Relaxed structures from a DFT study of Pt(MeCp)Me3 adsorbed on amorphous InGaZnO4 with 6.9 OH per nm²

They can include metastable forms and reference structures, such as a clean host or a free molecule. Learned potentials proposed many of the starting structures, and made any amorphous part.

A slab (C9Ga12H30In12O55PtZn12), relaxed in r2SCAN+rVV10 with the first 49 atoms held:
131
Lattice="10.829 0 0 0.3179 10.7511 0 0 0 33" pbc="T T F"
H 6.159 1.301 5.038
H 9.985 6.903 5
O 6.706 1.677 5.732
H 1.831 8.44 5.737
O 10.09 6.826 5.95
H 6.772 5.285 6.134
O 8.868 9.608 6.05
O 2.513 8.651 6.381
H 3.297 10.146 6.561
Zn 3.717 7.121 6.902
Zn 6.086 3.032 7.03
O 6.423 4.947 6.963
O 2.601 5.678 7.016
In 7.698 0.346 7.124
Zn 0.766 6.134 7.088
Ga 9.493 8.29 7.071
O 3.888 10.652 7.162
O 5.386 7.717 7.442
O 4.489 2.702 8.114
O 0.259 7.92 8.051
O 1.716 3.176 8.243
Zn 1.709 9.127 8.236
Ga 4.83 9.322 8.173
O 7.258 2.042 8.269
In 2.622 1.39 8.402
H 9.552 5.044 8.396
O 10.501 5.272 8.447
O 8.415 7.617 8.45
O 6.345 10.305 8.376
In 3.377 4.463 8.578
In 6.727 6.307 8.645
O 9.246 10.389 8.787
O 0.994 0.127 8.881
O 3.435 8.629 9.243
In 5.629 1.426 9.6
O 8.09 4.944 9.619
O 4.987 5.459 9.582
Ga 10.218 0.599 9.681
O 9.913 2.411 9.734
Zn 8.079 2.971 9.749
In 10.23 7.105 9.838
In 7.68 9.351 9.783
In 0.573 3.853 9.89
O 3.678 0.929 10.12
O 2.184 5.177 10.183
Zn 4.381 7.154 10.381
O 6.287 7.765 10.385
O 6.467 2.804 10.964
Zn 2.419 8.977 10.968
O 0.567 8.503 10.878
O 6.59 0.077 10.974
O 1.534 2.356 11.118
O 10.403 5.541 11.214
Zn 5.674 4.575 11.284
Ga 8.68 4.984 11.432
O 8.77 8.32 11.439
O 9.956 0.342 11.52
Ga 2.889 1.19 11.862
O 3.294 7.318 11.901
Ga 7.123 7.543 12.081
Ga 10.284 9.336 12.081
O 8.91 3.308 12.19
O 7.184 5.716 12.215
In 2.29 5.436 12.282
O 3.046 10.107 12.326
In 10.75 2.173 12.448
In 6.53 1.255 12.601
O 4.245 4.602 12.631
O 4.447 1.649 12.87
Zn 4.097 8.606 13.149
O 6.002 8.482 13.181
O 1.624 1.337 13.458
O 0.967 4.065 13.536
Ga 4.716 3.253 13.743
O 10.819 9.624 13.821
O 1.33 6.578 13.859
O 6.587 2.944 14.01
Ga 8.394 3.355 13.988
O 7.39 0.05 14.109
Zn 1.908 10.297 14.191
H 1.874 7.256 14.312
O 9.712 2.092 14.415
O 8.386 7.929 14.451
O 9.099 4.918 14.585
Ga 7.019 9.164 14.565
Zn 9.214 0.294 14.737
O 2.927 8.691 14.741
Ga 0.203 5.334 14.778
In 1.524 2.569 15.098
O 3.597 3.256 15.242
Zn 10.308 8.417 15.236
Ga 8.485 6.404 15.51
H 3.425 8.768 15.563
O 10.304 6.679 15.949
O 1.502 0.683 16.041
H 4.067 3.039 16.06
O 5.993 9.019 16.063
H 5.803 1.278 16.156
O 0.837 4.2 16.225
O 10.044 10.053 16.334
H 0.7 0.43 16.523
H 6.629 3.836 16.49
O 7.105 6.155 16.618
H 6.075 9.775 16.65
H 6.585 6.971 16.654
H 9.154 2.253 16.9
H 0.202 4.094 16.941
C 5.675 1.872 17.052
H 9.47 10.044 17.105
C 6.112 3.227 17.215
H 3.524 0.024 17.779
C 9.145 2.403 17.983
H 9.34 3.455 18.213
H 7.829 10.133 18.242
C 5.002 1.482 18.265
H 9.924 1.786 18.436
C 4.306 0.188 18.526
C 5.739 3.671 18.508
H 5.303 10.083 18.499
Pt 7.274 1.956 18.723
H 5.918 4.659 18.901
C 7.887 0.018 19.052
H 9.291 10.679 19.116
C 5.058 2.587 19.152
H 3.839 0.197 19.511
H 7.778 10.407 19.99
H 4.639 2.6 20.147
H 9.102 1.811 20.65
C 8.145 2.322 20.557
H 8.299 3.396 20.663
H 7.474 1.968 21.341

A slab (C9Ga12H30In12O55PtZn12), relaxed in r2SCAN+rVV10 with the first 49 atoms held:
131
Lattice="10.829 0 0 0.3179 10.7511 0 0 0 33" pbc="T T F"
H 6.159 1.301 5.038
H 9.985 6.903 5
O 6.706 1.677 5.732
H 1.831 8.44 5.737
O 10.09 6.826 5.95
H 6.772 5.285 6.134
O 8.868 9.608 6.05
O 2.513 8.651 6.381
H 3.297 10.146 6.561
Zn 3.717 7.121 6.902
Zn 6.086 3.032 7.03
O 6.423 4.947 6.963
O 2.601 5.678 7.016
In 7.698 0.346 7.124
Zn 0.766 6.134 7.088
Ga 9.493 8.29 7.071
O 3.888 10.652 7.162
O 5.386 7.717 7.442
O 4.489 2.702 8.114
O 0.259 7.92 8.051
O 1.716 3.176 8.243
Zn 1.709 9.127 8.236
Ga 4.83 9.322 8.173
O 7.258 2.042 8.269
In 2.622 1.39 8.402
H 9.552 5.044 8.396
O 10.501 5.272 8.447
O 8.415 7.617 8.45
O 6.345 10.305 8.376
In 3.377 4.463 8.578
In 6.727 6.307 8.645
O 9.246 10.389 8.787
O 0.994 0.127 8.881
O 3.435 8.629 9.243
In 5.629 1.426 9.6
O 8.09 4.944 9.619
O 4.987 5.459 9.582
Ga 10.218 0.599 9.681
O 9.913 2.411 9.734
Zn 8.079 2.971 9.749
In 10.23 7.105 9.838
In 7.68 9.351 9.783
In 0.573 3.853 9.89
O 3.678 0.929 10.12
O 2.184 5.177 10.183
Zn 4.381 7.154 10.381
O 6.287 7.765 10.385
O 6.467 2.804 10.964
Zn 2.419 8.977 10.968
O 0.566 8.502 10.884
O 6.586 0.077 10.969
O 1.535 2.358 11.121
O 10.405 5.54 11.214
Zn 5.679 4.579 11.286
Ga 8.681 4.986 11.431
O 8.77 8.322 11.436
O 9.963 0.341 11.521
Ga 2.887 1.19 11.86
O 3.291 7.319 11.9
Ga 7.124 7.551 12.093
Ga 10.28 9.335 12.085
O 8.914 3.302 12.176
O 7.185 5.719 12.213
In 2.289 5.439 12.277
O 3.035 10.11 12.329
In 10.751 2.17 12.447
In 6.517 1.247 12.599
O 4.25 4.619 12.642
O 4.437 1.657 12.87
O 5.988 8.495 13.175
Zn 4.087 8.61 13.15
O 1.628 1.339 13.464
O 0.966 4.066 13.537
Ga 4.718 3.256 13.739
O 1.308 6.597 13.834
O 10.8 9.627 13.833
O 6.591 2.955 13.985
Ga 8.397 3.351 13.972
O 7.384 0.032 14.082
Zn 1.887 10.298 14.188
H 1.848 7.277 14.29
O 9.712 2.093 14.42
O 8.357 7.906 14.403
O 9.113 4.918 14.537
Ga 7.001 9.16 14.575
Zn 9.189 0.303 14.736
O 2.907 8.693 14.737
Ga 0.194 5.354 14.755
In 1.522 2.576 15.095
Zn 10.25 8.415 15.227
O 3.638 3.141 15.262
Ga 8.447 6.379 15.462
H 3.39 8.755 15.569
O 10.263 6.676 15.941
O 1.446 0.693 16.034
H 3.833 3.743 15.993
H 6.316 2.3 16.053
O 6.052 8.945 16.104
O 0.931 4.272 16.192
O 9.915 10.032 16.352
O 7.04 6.036 16.506
H 0.677 0.445 16.566
H 6.545 6.859 16.636
H 6.038 9.728 16.667
C 6.306 1.788 17.004
H 0.472 4.321 17.035
H 9.243 9.971 17.038
H 4.259 0.853 17.063
H 8.595 3.327 17.131
H 9.433 1.778 17.3
H 4.833 4.765 17.383
C 5.221 1.007 17.532
C 8.698 2.442 17.765
C 7.382 1.755 17.926
H 3.373 3.85 17.951
C 4.333 4.292 18.235
H 9.094 2.762 18.73
C 5.642 0.495 18.787
H 7.091 4.936 18.868
C 6.968 0.956 19.045
Pt 5.573 2.821 18.966
H 4.138 5.067 18.975
H 5.366 10.636 19.451
C 6.659 4.399 19.714
H 7.567 0.726 19.914
H 6.042 5.081 20.298
H 7.443 3.994 20.357
H 3.48 2.443 20.494
C 4.435 2.942 20.674
H 4.246 3.973 20.967
H 4.963 2.435 21.484

A slab (C9Ga12H30In12O55PtZn12), relaxed in r2SCAN+rVV10 with the first 49 atoms held:
131
Lattice="10.829 0 0 0.3179 10.7511 0 0 0 33" pbc="T T F"
H 6.159 1.301 5.038
H 9.985 6.903 5
O 6.706 1.677 5.732
H 1.831 8.44 5.737
O 10.09 6.826 5.95
H 6.772 5.285 6.134
O 8.868 9.608 6.05
O 2.513 8.651 6.381
H 3.297 10.146 6.561
Zn 3.717 7.121 6.902
Zn 6.086 3.032 7.03
O 6.423 4.947 6.963
O 2.601 5.678 7.016
In 7.698 0.346 7.124
Zn 0.766 6.134 7.088
Ga 9.493 8.29 7.071
O 3.888 10.652 7.162
O 5.386 7.717 7.442
O 4.489 2.702 8.114
O 0.259 7.92 8.051
O 1.716 3.176 8.243
Zn 1.709 9.127 8.236
Ga 4.83 9.322 8.173
O 7.258 2.042 8.269
In 2.622 1.39 8.402
H 9.552 5.044 8.396
O 10.501 5.272 8.447
O 8.415 7.617 8.45
O 6.345 10.305 8.376
In 3.377 4.463 8.578
In 6.727 6.307 8.645
O 9.246 10.389 8.787
O 0.994 0.127 8.881
O 3.435 8.629 9.243
In 5.629 1.426 9.6
O 8.09 4.944 9.619
O 4.987 5.459 9.582
Ga 10.218 0.599 9.681
O 9.913 2.411 9.734
Zn 8.079 2.971 9.749
In 10.23 7.105 9.838
In 7.68 9.351 9.783
In 0.573 3.853 9.89
O 3.678 0.929 10.12
O 2.184 5.177 10.183
Zn 4.381 7.154 10.381
O 6.287 7.765 10.385
O 6.467 2.804 10.964
Zn 2.419 8.977 10.968
O 0.566 8.502 10.884
O 6.586 0.077 10.969
O 1.535 2.358 11.12
O 10.405 5.54 11.214
Zn 5.679 4.579 11.286
Ga 8.681 4.986 11.431
O 8.77 8.322 11.436
O 9.963 0.341 11.521
Ga 2.887 1.19 11.86
O 3.291 7.319 11.9
Ga 7.124 7.551 12.093
Ga 10.28 9.335 12.085
O 8.914 3.302 12.177
O 7.186 5.72 12.214
In 2.289 5.439 12.278
O 3.035 10.11 12.328
In 10.752 2.17 12.447
In 6.518 1.248 12.598
O 4.25 4.619 12.643
O 4.438 1.657 12.87
O 5.989 8.495 13.176
Zn 4.088 8.61 13.15
O 1.628 1.34 13.464
O 0.967 4.067 13.537
Ga 4.719 3.256 13.74
O 1.308 6.598 13.834
O 10.801 9.628 13.832
O 6.591 2.955 13.985
Ga 8.398 3.351 13.972
O 7.386 0.033 14.081
Zn 1.888 10.298 14.189
H 1.849 7.278 14.29
O 9.714 2.094 14.42
O 8.358 7.907 14.404
O 9.115 4.918 14.538
Ga 7.002 9.162 14.575
Zn 9.191 0.303 14.736
O 2.908 8.694 14.737
Ga 0.195 5.354 14.755
In 1.522 2.576 15.095
Zn 10.252 8.416 15.227
O 3.638 3.14 15.262
Ga 8.448 6.379 15.461
H 3.392 8.757 15.569
O 10.264 6.676 15.94
O 1.446 0.692 16.034
H 3.833 3.743 15.993
H 6.327 2.3 16.053
O 6.054 8.952 16.105
O 0.933 4.273 16.192
O 9.916 10.032 16.352
O 7.04 6.036 16.505
H 0.677 0.444 16.564
H 6.546 6.859 16.636
H 6.04 9.738 16.665
C 6.311 1.792 17.007
H 0.475 4.323 17.035
H 9.244 9.971 17.037
H 4.26 0.866 17.065
H 8.613 3.312 17.122
H 9.442 1.762 17.326
H 4.868 4.769 17.347
C 5.221 1.02 17.537
C 8.705 2.438 17.772
C 7.385 1.758 17.932
H 3.392 3.896 17.942
C 4.363 4.322 18.21
H 9.094 2.772 18.736
C 5.636 0.512 18.796
H 7.104 4.952 18.875
H 4.19 5.115 18.937
Pt 5.579 2.841 18.96
C 6.963 0.968 19.055
H 5.355 10.66 19.461
C 6.672 4.409 19.718
H 7.557 0.738 19.927
H 6.059 5.088 20.31
H 7.457 3.996 20.355
H 3.488 2.449 20.485
C 4.426 2.981 20.657
H 4.204 4.016 20.915
H 4.962 2.515 21.486

A slab (C9Ga12H30In12O55PtZn12), relaxed in r2SCAN+rVV10 with the first 49 atoms held:
131
Lattice="10.829 0 0 0.3179 10.7511 0 0 0 33" pbc="T T F"
H 6.159 1.301 5.038
H 9.985 6.903 5
O 6.706 1.677 5.732
H 1.831 8.44 5.737
O 10.09 6.826 5.95
H 6.772 5.285 6.134
O 8.868 9.608 6.05
O 2.513 8.651 6.381
H 3.297 10.146 6.561
Zn 3.717 7.121 6.902
Zn 6.086 3.032 7.03
O 6.423 4.947 6.963
O 2.601 5.678 7.016
In 7.698 0.346 7.124
Zn 0.766 6.134 7.088
Ga 9.493 8.29 7.071
O 3.888 10.652 7.162
O 5.386 7.717 7.442
O 4.489 2.702 8.114
O 0.259 7.92 8.051
O 1.716 3.176 8.243
Zn 1.709 9.127 8.236
Ga 4.83 9.322 8.173
O 7.258 2.042 8.269
In 2.622 1.39 8.402
H 9.552 5.044 8.396
O 10.501 5.272 8.447
O 8.415 7.617 8.45
O 6.345 10.305 8.376
In 3.377 4.463 8.578
In 6.727 6.307 8.645
O 9.246 10.389 8.787
O 0.994 0.127 8.881
O 3.435 8.629 9.243
In 5.629 1.426 9.6
O 8.09 4.944 9.619
O 4.987 5.459 9.582
Ga 10.218 0.599 9.681
O 9.913 2.411 9.734
Zn 8.079 2.971 9.749
In 10.23 7.105 9.838
In 7.68 9.351 9.783
In 0.573 3.853 9.89
O 3.678 0.929 10.12
O 2.184 5.177 10.183
Zn 4.381 7.154 10.381
O 6.287 7.765 10.385
O 6.467 2.804 10.964
Zn 2.419 8.977 10.968
O 0.558 8.508 10.887
O 6.582 0.073 10.973
O 1.541 2.357 11.113
O 10.4 5.541 11.209
Zn 5.675 4.573 11.29
Ga 8.682 4.978 11.437
O 9.965 0.344 11.525
O 8.758 8.316 11.483
Ga 2.898 1.192 11.866
O 3.305 7.319 11.904
Ga 7.096 7.53 12.062
Ga 10.28 9.343 12.098
O 8.904 3.3 12.194
O 7.181 5.71 12.208
In 2.317 5.421 12.277
O 3.06 10.107 12.317
In 10.757 2.186 12.449
In 6.561 1.269 12.596
O 4.272 4.608 12.665
O 4.461 1.653 12.878
Zn 4.109 8.62 13.148
O 6.02 8.412 13.228
O 1.63 1.326 13.45
O 0.967 4.056 13.502
Ga 4.748 3.241 13.765
O 1.365 6.562 13.844
O 10.792 9.598 13.852
O 7.455 0.011 14.029
O 6.615 2.945 14.021
Ga 8.414 3.39 14.007
Zn 1.898 10.287 14.199
H 1.878 7.265 14.291
O 9.732 2.127 14.432
O 9.116 5.01 14.48
Ga 6.927 9.236 14.619
Zn 9.231 0.324 14.735
Ga 0.207 5.34 14.735
O 2.954 8.712 14.753
O 8.254 8.016 14.938
In 1.542 2.561 15.088
O 3.65 3.162 15.284
Zn 10.228 8.469 15.333
H 3.546 8.923 15.492
Ga 8.536 6.337 15.657
O 5.607 9.518 15.845
H 3.782 3.889 15.912
H 4.495 6.513 15.893
O 1.484 0.674 16.013
O 10.369 6.688 15.957
H 5.554 10.442 16.107
O 0.723 4.146 16.178
O 10.046 10.142 16.395
H 0.703 0.439 16.536
C 3.934 6.145 16.74
H 2.041 7.318 16.653
O 7.296 5.666 16.758
H 1.152 4.578 16.93
C 2.639 6.563 17.137
H 9.398 10.105 17.103
H 6.851 6.363 17.25
H 5.322 4.63 17.649
C 4.366 5.134 17.674
H 6.229 8.318 17.886
H 3.81 9.648 18.013
C 2.262 5.827 18.304
C 3.336 4.931 18.627
H 1.327 5.922 18.837
Pt 4.083 7.18 18.832
C 5.987 7.959 18.89
C 3.484 9.144 18.924
H 2.395 9.163 18.986
H 6.686 7.186 19.221
H 2.838 3.023 19.449
H 6.052 8.801 19.579
C 3.352 3.944 19.744
H 3.904 9.651 19.792
H 4.373 3.679 20.018
H 2.847 4.335 20.628
C 4.201 7.222 20.881
H 4.76 6.343 21.212
H 4.7 8.117 21.25
H 3.188 7.187 21.285

A slab (C9Ga12H30In12O55PtZn12), relaxed in r2SCAN+rVV10 with the first 49 atoms held:
131
Lattice="10.829 0 0 0.3179 10.7511 0 0 0 33" pbc="T T F"
H 6.159 1.301 5.038
H 9.985 6.903 5
O 6.706 1.677 5.732
H 1.831 8.44 5.737
O 10.09 6.826 5.95
H 6.772 5.285 6.134
O 8.868 9.608 6.05
O 2.513 8.651 6.381
H 3.297 10.146 6.561
Zn 3.717 7.121 6.902
Zn 6.086 3.032 7.03
O 6.423 4.947 6.963
O 2.601 5.678 7.016
In 7.698 0.346 7.124
Zn 0.766 6.134 7.088
Ga 9.493 8.29 7.071
O 3.888 10.652 7.162
O 5.386 7.717 7.442
O 4.489 2.702 8.114
O 0.259 7.92 8.051
O 1.716 3.176 8.243
Zn 1.709 9.127 8.236
Ga 4.83 9.322 8.173
O 7.258 2.042 8.269
In 2.622 1.39 8.402
H 9.552 5.044 8.396
O 10.501 5.272 8.447
O 8.415 7.617 8.45
O 6.345 10.305 8.376
In 3.377 4.463 8.578
In 6.727 6.307 8.645
O 9.246 10.389 8.787
O 0.994 0.127 8.881
O 3.435 8.629 9.243
In 5.629 1.426 9.6
O 8.09 4.944 9.619
O 4.987 5.459 9.582
Ga 10.218 0.599 9.681
O 9.913 2.411 9.734
Zn 8.079 2.971 9.749
In 10.23 7.105 9.838
In 7.68 9.351 9.783
In 0.573 3.853 9.89
O 3.678 0.929 10.12
O 2.184 5.177 10.183
Zn 4.381 7.154 10.381
O 6.287 7.765 10.385
O 6.467 2.804 10.964
Zn 2.419 8.977 10.968
O 0.563 8.514 10.873
O 6.568 0.064 10.97
O 1.548 2.376 11.122
O 10.395 5.545 11.212
Zn 5.65 4.554 11.305
Ga 8.674 4.981 11.43
O 8.762 8.319 11.442
O 9.952 0.35 11.52
Ga 2.906 1.207 11.876
O 3.299 7.314 11.906
Ga 7.118 7.529 12.082
Ga 10.271 9.342 12.069
O 8.937 3.334 12.235
O 7.179 5.704 12.225
In 2.311 5.412 12.288
O 3.062 10.109 12.32
In 10.756 2.182 12.439
In 6.508 1.244 12.59
O 4.25 4.583 12.673
O 4.441 1.677 12.898
Zn 4.104 8.618 13.137
O 6.005 8.459 13.206
O 1.614 1.321 13.442
O 0.919 4.053 13.549
Ga 4.735 3.263 13.847
O 1.348 6.559 13.85
O 10.81 9.611 13.809
O 6.628 2.879 13.95
O 7.45 0.011 14.035
Ga 8.416 3.338 14.029
Zn 1.893 10.28 14.163
H 1.887 7.245 14.297
O 8.376 7.845 14.446
O 9.757 2.093 14.456
Ga 7.076 9.154 14.539
Zn 9.236 0.295 14.73
H 6.469 5.15 14.74
O 2.925 8.689 14.734
O 9.063 4.882 14.762
Ga 0.219 5.33 14.793
In 1.449 2.515 15.105
Zn 10.315 8.395 15.201
O 3.542 3.059 15.283
H 4.466 6.739 15.31
C 5.875 5.064 15.643
Ga 8.521 6.422 15.637
H 3.366 8.794 15.585
H 3.655 3.787 15.915
O 1.368 0.614 16.001
C 4.816 5.942 15.951
O 10.371 6.681 15.961
O 6.191 9.108 16.139
O 0.94 4.23 16.221
H 6.83 2.225 16.304
O 9.932 9.995 16.337
H 0.596 0.347 16.518
H 6.139 9.961 16.578
H 8.092 3.387 16.714
C 6.078 4.193 16.752
H 7.028 7.732 16.835
C 7.063 3.084 16.942
H 9.267 9.879 17.021
H 0.471 4.281 17.058
O 7.542 6.932 17.1
C 4.322 5.632 17.227
C 5.097 4.518 17.721
H 3.432 6.04 17.686
H 7.053 2.75 17.982
H 4.811 3.864 18.533
Pt 6.293 6.16 18.738
H 7.326 8.54 19.048
H 8.803 6.467 19.337
H 5.557 8.552 19.341
C 6.497 8.033 19.545
H 8.267 4.77 19.556
C 8.026 5.82 19.744
H 4.166 5.631 20.158
C 5.236 5.603 20.378
H 6.677 8.012 20.62
H 5.508 4.585 20.667
H 7.916 5.985 20.815
H 5.439 6.268 21.218
